Relaxed crystal structures

NbOCl2 (C2), relaxed in r2SCAN+D4:
{"group": "C2", "cell": {"a": 13.115, "b": 3.879, "c": 6.708, "beta": 105.5}, "sites": [["Nb", "4c", -0.0002, 0.04, 0.2188], ["O", "4c", -0.0008, 0.5052, 0.227], ["Cl", "4c", 0.1537, 0.0007, 0.0813], ["Cl", "4c", 0.1327, -0.0058, 0.5685]]}

UO2Br2 (Cmmm), relaxed in r2SCAN+D4:
{"group": "Cmmm", "cell": {"a": 7.928, "b": 7.405, "c": 4.389}, "sites": [["U", "2a", 0, 0, 0], ["O", "4g", 0.221, 0, 0], ["Br", "4j", 0, 0.2519, 0.5]]}

TiOCl2 (Immm), relaxed in r2SCAN+D4:
{"group": "Immm", "cell": {"a": 3.663, "b": 3.503, "c": 12.059}, "sites": [["Ti", "2a", 0, 0, 0], ["O", "2b", 0.5, 0, 0], ["Cl", "4j", 0, 0.5, 0.1395]]}

Cu2UO2Cl4 (I4/m), relaxed in r2SCAN+D4:
{"group": "I4/m", "cell": {"a": 7.82, "c": 6.595}, "sites": [["U", "2a", 0, 0, 0], ["O", "4e", 0, 0, 0.2651], ["Cu", "4c", 0, 0.5, 0], ["Cl", "8h", 0.302, 0.1815, 0]]}

Si2OCl2 (C2/m), relaxed in r2SCAN+D4:
{"group": "C2/m", "cell": {"a": 8.287, "b": 3.975, "c": 7.668, "beta": 97.35}, "sites": [["O", "2a", 0, 0, 0], ["Si", "4i", -0.1842, 0, 0.0521], ["Cl", "4i", -0.1756, 0, 0.3211]]}

SiCl2 (Cmcm), relaxed in r2SCAN+D4:
{"group": "Cmcm", "cell": {"a": 6.988, "b": 13.723, "c": 3.955}, "sites": [["Si", "4c", 0, 0.0465, 0.25], ["Cl", "8g", 0.2403, 0.1319, 0.25]]}

Si4OCl4 (P2/m), relaxed in r2SCAN+D4:
{"group": "P2/m", "cell": {"a": 7.472, "b": 3.919, "c": 7.723, "beta": 94.04}, "sites": [["O", "1a", 0, 0, 0], ["Si", "2m", -0.2013, 0, 0.0673], ["Si", "2n", -0.349, 0.5, -0.0335], ["Cl", "2m", -0.1878, 0, 0.333], ["Cl", "2n", -0.3414, 0.5, -0.3012]]}

WO2Cl2 (Cc), relaxed in r2SCAN+D4:
{"group": "Cc", "cell": {"a": 14.628, "b": 3.875, "c": 7.637, "beta": 105.05}, "sites": [["W", "4a", 0, 0.0562, 0.022], ["O", "4a", 0, 0.0074, 0.2522], ["O", "4a", 0, 0.5069, 0.0051], ["Cl", "4a", 0.1602, -0.0158, 0.0673], ["Cl", "4a", -0.1602, -0.0158, -0.092]]}

Si4OCl4 (Pm), relaxed in r2SCAN+D4:
{"group": "Pm", "cell": {"a": 7.441, "b": 3.914, "c": 7.759, "beta": 103.93}, "sites": [["O", "1a", 0, 0, 0], ["Si", "1a", 0.225, 0, 0.035], ["Si", "1a", -0.203, 0, 0.0453], ["Si", "1b", 0.3181, 0.5, -0.0884], ["Si", "1b", -0.3588, 0.5, -0.0784], ["Cl", "1a", 0.3432, 0, 0.3023], ["Cl", "1a", -0.1711, 0, 0.3152], ["Cl", "1b", 0.1787, 0.5, -0.3531], ["Cl", "1b", -0.3372, 0.5, -0.3397]]}

Si4OCl4 (Amm2), relaxed in r2SCAN+D4:
{"group": "Amm2", "cell": {"a": 3.942, "b": 16.175, "c": 7.336}, "sites": [["O", "2a", 0, 0, 0.285], ["Si", "4d", 0, 0.089, 0.1702], ["Si", "4e", 0.5, 0.0738, -0.0034], ["Cl", "4d", 0, 0.1844, 0.3523], ["Cl", "4e", 0.5, 0.1254, -0.2581]]}
